Relaxed point defects in ScNa3Ge2Se6 (C2)

Each is one defect in a periodic cell, named by the atoms that it adds and removes. Nearby atoms may have rearranged, and its site needn't be the most stable one. Unless it was free, the lattice is the bulk crystal's, which may come from another functional.

One interstitial Na atom (Ge18Na28Sc9Se54, charge +1), relaxed in r2SCAN+rVV10:
109
Lattice="-2.3514 -11.8527 7.4852 -4.4453 -11.8527 -7.4861 12.5464 -5.9263 -7.484" pbc="T T T"
Ge 8.108 -17.825 -13.794
Na 6.913 -23.622 -11.231
Na 6.946 -19.897 -11.236
Na 6.929 -15.782 -11.229
Se 4.453 -19.693 -9.255
Se 8.02 -17.992 -9.328
Se 1.043 -13.753 -9.256
Se 7.844 -13.754 -9.252
Se 4.618 -12.075 -9.332
Se 4.793 -15.738 -9.231
Ge 5.753 -17.823 -8.662
Ge 2.359 -11.897 -8.663
Ge 9.147 -11.888 -8.683
Sc 5.743 -25.707 -7.46
Na 5.757 -21.748 -7.451
Sc 2.361 -19.761 -7.486
Na 9.14 -15.853 -7.482
Na 2.366 -15.834 -7.49
Sc -1.035 -13.837 -7.487
Sc 5.738 -13.846 -7.487
Na 5.739 -9.909 -7.485
Sc 9.152 -7.893 -7.484
Ge 2.346 -23.741 -6.304
Ge -1.004 -17.812 -6.302
Ge 5.75 -17.824 -6.301
Ge 2.351 -11.9 -6.3
Ge 9.084 -11.904 -6.324
Se -3.472 -9.808 -5.751
Se 3.661 -25.602 -5.72
Se 3.314 -21.659 -5.745
Se 0.272 -19.684 -5.707
Se 7.073 -19.681 -5.725
Se -0.059 -15.725 -5.744
Se 6.71 -15.734 -5.746
Se -3.137 -13.765 -5.713
Se 3.664 -13.761 -5.713
Se 10.432 -13.754 -5.702
Se 3.313 -9.81 -5.738
Se 10.108 -9.842 -5.696
Se 0.267 -7.835 -5.717
Se 7.064 -7.82 -5.731
Se 6.891 -23.925 -5.641
Se 3.491 -18.002 -5.635
Se 0.091 -12.074 -5.63
Se 6.852 -12.072 -5.617
Se 10.288 -6.133 -5.645
Na -2.161 -20.025 -3.768
Na 7.892 -9.801 -3.758
Na 4.568 -8.131 -3.751
Na 1.174 -25.921 -3.737
Na 1.187 -21.715 -3.731
Na 7.967 -21.7 -3.746
Na 4.572 -19.991 -3.742
Na -2.137 -15.757 -3.735
Na 4.566 -15.798 -3.747
Na 1.193 -14.057 -3.734
Na 7.909 -14.094 -3.714
Na 1.178 -9.861 -3.736
Na -2.218 -8.141 -3.744
Na 4.573 -3.931 -3.739
Se -1.099 -18.002 -1.866
Se -4.684 -19.681 -1.791
Se 2.096 -19.677 -1.771
Se 8.883 -19.681 -1.762
Se 5.67 -18 -1.843
Se -4.356 -15.776 -1.792
Se -1.311 -13.752 -1.766
Se 5.476 -13.748 -1.785
Se 2.265 -12.063 -1.846
Se 9.045 -12.068 -1.818
Se 2.089 -7.823 -1.767
Se -1.137 -6.139 -1.846
Se 5.663 -6.147 -1.849
Se -0.95 -21.657 -1.732
Se 5.836 -21.649 -1.73
Se 2.444 -15.73 -1.741
Se 9.248 -15.725 -1.736
Se -0.972 -9.81 -1.737
Se 5.813 -9.792 -1.739
Se 2.439 -3.88 -1.737
Ge -3.332 -17.838 -1.162
Ge 3.406 -17.818 -1.179
Ge 0.009 -11.894 -1.181
Ge 6.757 -11.879 -1.184
Ge 3.404 -5.964 -1.181
Na -3.376 -21.781 0.002
Sc 0.023 -19.772 0.004
Na 0.017 -15.829 0.001
Na 6.785 -15.826 0
Sc -3.397 -13.83 -0.009
Sc 3.395 -13.839 0.004
Na 3.388 -9.912 0.019
Sc 0.005 -7.925 -0.031
Na 0.013 -3.973 -0.013
Ge -3.392 -17.826 1.198
Ge 3.391 -17.809 1.183
Ge -0.004 -11.901 1.18
Se -2.439 -15.731 1.727
Se 4.357 -15.726 1.745
Se 0.937 -9.795 1.737
Se 1.314 -13.75 1.775
Se -2.267 -12.085 1.84
Se 1.153 -6.149 1.824
Se 1.134 -17.992 1.853
Se 4.536 -12.07 1.856
Na -1.173 -14.078 3.74
Na -1.176 -9.924 3.739
Se -0.087 -12.078 5.631
Ge -2.343 -11.898 6.301

Na in place of one Sc atom (Ge18Na28Sc8Se54, charge -2), relaxed in r2SCAN+rVV10:
108
Lattice="-2.3514 -11.8527 7.4852 -4.4453 -11.8527 -7.4861 12.5464 -5.9263 -7.484" pbc="T T T"
Ge 8.145 -17.813 -13.774
Na 6.93 -20.009 -11.228
Na 6.949 -15.796 -11.24
Se 8 -17.994 -9.336
Se 1.057 -13.76 -9.251
Se 7.833 -13.751 -9.253
Se 4.613 -12.056 -9.332
Se 4.444 -19.692 -9.239
Se 4.786 -15.731 -9.236
Ge 5.743 -17.82 -8.661
Ge 2.353 -11.889 -8.657
Ge 9.143 -11.887 -8.668
Na 5.749 -25.689 -7.483
Na 5.748 -21.887 -7.478
Sc 2.353 -19.783 -7.481
Na 2.37 -15.835 -7.487
Na 9.133 -15.831 -7.503
Sc -1.069 -13.833 -7.491
Sc 5.749 -13.837 -7.498
Na 5.748 -9.901 -7.493
Sc 9.17 -7.909 -7.489
Ge 2.35 -23.799 -6.31
Ge -1.04 -17.813 -6.319
Ge 5.75 -17.82 -6.298
Ge 2.341 -11.898 -6.294
Ge 9.132 -11.887 -6.305
Se -0.058 -15.735 -5.757
Se -3.153 -13.842 -5.773
Se 3.291 -21.665 -5.749
Se 0.257 -19.672 -5.708
Se 7.053 -19.69 -5.728
Se 6.709 -15.722 -5.749
Se 3.66 -13.761 -5.713
Se 10.451 -13.752 -5.731
Se 6.861 -12.069 -5.664
Se 3.315 -9.808 -5.742
Se 10.086 -9.804 -5.728
Se 0.263 -7.801 -5.732
Se 7.047 -7.824 -5.728
Se 3.489 -17.981 -5.621
Se 0.077 -12.061 -5.637
Se -3.392 -9.943 -5.567
Se 10.304 -6.171 -5.645
Se 3.518 -25.619 -5.538
Se 6.946 -23.78 -5.423
Na 1.168 -25.882 -3.768
Na 1.157 -21.73 -3.758
Na 4.582 -20.009 -3.764
Na 1.153 -9.827 -3.77
Na 7.911 -9.819 -3.75
Na -2.227 -8.109 -3.751
Na 4.578 -3.915 -3.755
Na 8.024 -21.664 -3.731
Na -2.213 -19.956 -3.724
Na -2.207 -15.794 -3.749
Na 4.607 -15.763 -3.716
Na 1.167 -14.058 -3.748
Na 7.98 -14.039 -3.746
Na 4.576 -8.13 -3.741
Se 8.998 -11.928 -2.066
Se -4.571 -19.686 -1.955
Se 5.664 -17.993 -1.853
Se 9.145 -15.861 -1.912
Se 2.255 -12.06 -1.876
Se 5.673 -6.124 -1.859
Se 2.093 -19.696 -1.776
Se -1.092 -17.948 -1.792
Se 2.439 -15.736 -1.759
Se -1.319 -13.737 -1.804
Se 5.491 -13.729 -1.768
Se 2.085 -7.815 -1.78
Se -1.131 -6.141 -1.824
Se 2.44 -3.878 -1.771
Se -0.972 -21.661 -1.736
Se 5.823 -21.657 -1.742
Se 8.916 -19.761 -1.705
Se -4.341 -15.735 -1.745
Se -0.958 -9.787 -1.747
Se 5.772 -9.781 -1.696
Ge -3.4 -17.865 -1.185
Ge 3.402 -17.83 -1.194
Ge -0.002 -11.885 -1.203
Ge 6.849 -11.863 -1.208
Ge 3.411 -5.957 -1.198
Na -3.508 -21.69 -0.02
Sc -0.019 -19.751 -0.006
Na 0.023 -15.822 -0.012
Na 6.899 -15.779 0.019
Sc -3.403 -13.855 -0.013
Sc 3.418 -13.825 -0.017
Na 3.375 -9.894 -0.006
Sc -0.004 -7.903 0.006
Na 0.004 -4.012 0.012
Ge -3.449 -17.784 1.201
Ge 3.389 -17.811 1.172
Ge -0.005 -11.889 1.162
Se -2.373 -15.705 1.688
Se 4.361 -15.725 1.726
Se 1.301 -13.755 1.748
Se 0.953 -9.798 1.741
Se -2.267 -12.052 1.822
Se 4.488 -12.025 1.779
Se 1.146 -6.137 1.842
Se 1.138 -17.994 1.856
Na -1.198 -14.032 3.735
Na -1.201 -9.857 3.742
Se -0.103 -12.086 5.65
Ge -2.39 -11.875 6.3

Ge in place of one Sc atom (Ge19Na27Sc8Se54, charge -1), relaxed in r2SCAN+rVV10:
108
Lattice="-2.3514 -11.8527 7.4852 -4.4453 -11.8527 -7.4861 12.5464 -5.9263 -7.484" pbc="T T T"
Ge 8.112 -17.811 -13.779
Na 6.923 -20.007 -11.221
Na 6.944 -15.791 -11.224
Se 8.002 -17.996 -9.336
Se 1.047 -13.757 -9.256
Se 7.838 -13.744 -9.254
Se 4.611 -12.07 -9.338
Se 4.445 -19.695 -9.247
Se 4.79 -15.729 -9.228
Ge 5.741 -17.823 -8.665
Ge 2.357 -11.891 -8.663
Ge 9.151 -11.881 -8.668
Ge 5.748 -25.758 -7.483
Na 5.747 -21.888 -7.476
Sc 2.356 -19.781 -7.489
Na 2.36 -15.836 -7.48
Na 9.136 -15.827 -7.493
Sc -1.051 -13.829 -7.489
Sc 5.751 -13.833 -7.495
Na 5.745 -9.901 -7.501
Sc 9.151 -7.906 -7.486
Ge 2.366 -23.788 -6.33
Ge -1.042 -17.816 -6.309
Ge 5.753 -17.824 -6.303
Ge 2.355 -11.89 -6.301
Ge 9.135 -11.885 -6.306
Se 3.301 -21.669 -5.76
Se 0.259 -19.679 -5.712
Se 7.055 -19.694 -5.73
Se -0.083 -15.726 -5.746
Se 6.706 -15.726 -5.746
Se -3.139 -13.782 -5.737
Se 3.662 -13.756 -5.714
Se 10.456 -13.746 -5.727
Se 6.868 -12.067 -5.664
Se -3.451 -9.837 -5.702
Se 3.319 -9.8 -5.745
Se 10.091 -9.796 -5.741
Se 0.27 -7.815 -5.719
Se 7.047 -7.818 -5.728
Se 3.574 -25.641 -5.625
Se 3.494 -17.996 -5.633
Se 0.094 -12.067 -5.64
Se 10.288 -6.153 -5.632
Se 6.937 -23.835 -5.456
Na 1.159 -25.908 -3.753
Na 1.173 -21.725 -3.762
Na 4.578 -20.01 -3.762
Na 7.971 -14.046 -3.757
Na 1.166 -9.836 -3.758
Na 7.912 -9.824 -3.756
Na 8.02 -21.677 -3.73
Na -2.209 -19.978 -3.738
Na -2.229 -15.794 -3.735
Na 4.582 -15.777 -3.733
Na 1.174 -14.058 -3.747
Na -2.214 -8.123 -3.73
Na 4.577 -8.136 -3.736
Na 4.569 -3.93 -3.747
Se 9.012 -11.984 -2.027
Se -4.623 -19.711 -1.865
Se 5.654 -17.997 -1.855
Se 2.258 -12.058 -1.869
Se 5.663 -6.132 -1.851
Se 2.084 -19.684 -1.784
Se -1.129 -17.97 -1.805
Se 9.206 -15.759 -1.78
Se 2.431 -15.73 -1.752
Se -1.315 -13.74 -1.791
Se 5.477 -13.745 -1.778
Se 2.088 -7.819 -1.773
Se -1.127 -6.141 -1.824
Se -0.956 -21.66 -1.744
Se 5.837 -21.645 -1.743
Se 8.89 -19.697 -1.748
Se -4.357 -15.742 -1.732
Se -0.959 -9.792 -1.742
Se 5.788 -9.792 -1.702
Se 2.439 -3.872 -1.746
Ge -3.416 -17.856 -1.161
Ge 3.392 -17.822 -1.193
Ge 0.001 -11.886 -1.193
Ge 6.833 -11.884 -1.221
Ge 3.405 -5.96 -1.186
Na -3.426 -21.727 -0.017
Sc -0.015 -19.754 -0.003
Na 0.009 -15.821 -0.005
Na 6.83 -15.807 0.011
Sc -3.399 -13.854 -0.006
Sc 3.409 -13.826 -0.015
Na 3.379 -9.904 0.006
Sc 0.001 -7.904 0.006
Na -0.001 -3.982 0.004
Ge -3.433 -17.801 1.216
Ge 3.379 -17.808 1.171
Ge -0.008 -11.892 1.171
Se -2.392 -15.71 1.705
Se 4.351 -15.727 1.73
Se 0.951 -9.803 1.739
Se 1.306 -13.75 1.76
Se -2.268 -12.059 1.842
Se 4.522 -12.05 1.794
Se 1.145 -6.138 1.848
Se 1.129 -17.998 1.857
Na -1.183 -14.053 3.735
Na -1.189 -9.858 3.739
Se -0.094 -12.076 5.638
Ge -2.36 -11.878 6.307

One Na vacancy (Ge18Na26Sc9Se54, charge -1), relaxed in r2SCAN+rVV10:
107
Lattice="-2.3514 -11.8527 7.4852 -4.4453 -11.8527 -7.4861 12.5464 -5.9263 -7.484" pbc="T T T"
Ge 8.058 -17.787 -13.768
Na 6.93 -19.944 -11.232
Se 4.458 -19.647 -9.253
Se 8.058 -18.018 -9.311
Se 7.789 -13.747 -9.303
Se 4.609 -12.056 -9.333
Se 4.799 -15.72 -9.182
Se 1.033 -13.749 -9.248
Ge 5.802 -17.78 -8.687
Ge 2.353 -11.893 -8.672
Ge 9.101 -11.918 -8.661
Sc 5.743 -25.708 -7.469
Na 5.753 -21.747 -7.488
Sc 2.372 -19.749 -7.493
Na 2.37 -15.826 -7.482
Na 9.123 -15.827 -7.525
Sc 5.758 -13.852 -7.497
Sc -1.063 -13.827 -7.493
Na 5.738 -9.912 -7.48
Sc 9.16 -7.909 -7.482
Ge 2.396 -23.772 -6.305
Ge -1.048 -17.818 -6.31
Ge 5.761 -17.816 -6.319
Ge 2.342 -11.898 -6.308
Ge 9.138 -11.885 -6.301
Se 3.313 -21.645 -5.756
Se -0.093 -15.725 -5.752
Se -3.49 -9.798 -5.785
Se 3.706 -25.601 -5.663
Se 0.27 -19.674 -5.719
Se 7.064 -19.679 -5.701
Se 6.717 -15.725 -5.728
Se 10.451 -13.759 -5.725
Se -3.152 -13.736 -5.731
Se 3.661 -13.742 -5.698
Se 3.299 -9.8 -5.742
Se 10.11 -9.802 -5.733
Se 0.256 -7.832 -5.724
Se 7.044 -7.837 -5.717
Se 10.249 -6.17 -5.654
Se 6.879 -23.913 -5.633
Se 3.498 -17.992 -5.638
Se 0.079 -12.073 -5.639
Se 6.883 -12.065 -5.618
Na 1.385 -25.981 -3.789
Na -2.239 -15.77 -3.755
Na 1.184 -21.712 -3.75
Na 7.962 -21.714 -3.736
Na -2.223 -19.981 -3.745
Na 4.58 -19.986 -3.746
Na 4.577 -15.778 -3.734
Na 1.177 -14.069 -3.741
Na 7.975 -14.056 -3.741
Na 1.157 -9.857 -3.75
Na 7.981 -9.839 -3.729
Na -2.431 -8.2 -3.689
Na 4.576 -8.14 -3.747
Na 4.58 -3.916 -3.732
Se 9.062 -12.063 -1.858
Se 5.656 -6.138 -1.855
Se -4.712 -19.668 -1.786
Se 2.076 -19.67 -1.77
Se 8.877 -19.681 -1.786
Se -1.137 -17.989 -1.844
Se 5.653 -17.988 -1.847
Se -1.298 -13.763 -1.763
Se 5.493 -13.755 -1.756
Se 2.264 -12.066 -1.845
Se 2.087 -7.833 -1.774
Se -1.173 -6.168 -1.849
Se -0.965 -21.653 -1.743
Se 5.828 -21.654 -1.731
Se -4.362 -15.728 -1.746
Se 2.436 -15.724 -1.727
Se 9.225 -15.732 -1.749
Se -0.953 -9.805 -1.746
Se 5.843 -9.794 -1.737
Se 2.43 -3.88 -1.747
Ge -3.402 -17.816 -1.174
Ge 3.397 -17.817 -1.172
Ge 0.002 -11.895 -1.177
Ge 6.808 -11.886 -1.179
Ge 3.395 -5.969 -1.187
Na -3.417 -21.76 -0.011
Sc -0.014 -19.76 0.005
Na -0.004 -15.825 0.012
Sc -3.41 -13.832 0.004
Sc 3.411 -13.831 0.013
Na 3.414 -9.915 0.013
Sc -0.013 -7.909 -0.009
Na -0.02 -3.979 -0.011
Na 6.822 -15.839 0.054
Ge -3.411 -17.824 1.189
Ge 3.395 -17.817 1.191
Ge -0.002 -11.891 1.186
Se -2.438 -15.738 1.748
Se 0.962 -9.799 1.738
Se 4.346 -15.724 1.755
Se 1.315 -13.747 1.78
Se 1.135 -6.141 1.842
Se 1.131 -17.989 1.859
Se -2.259 -12.065 1.859
Se 4.572 -12.093 1.858
Na -1.19 -14.072 3.745
Na -1.18 -9.851 3.743
Se -0.101 -12.076 5.629
Ge -2.362 -11.896 6.32
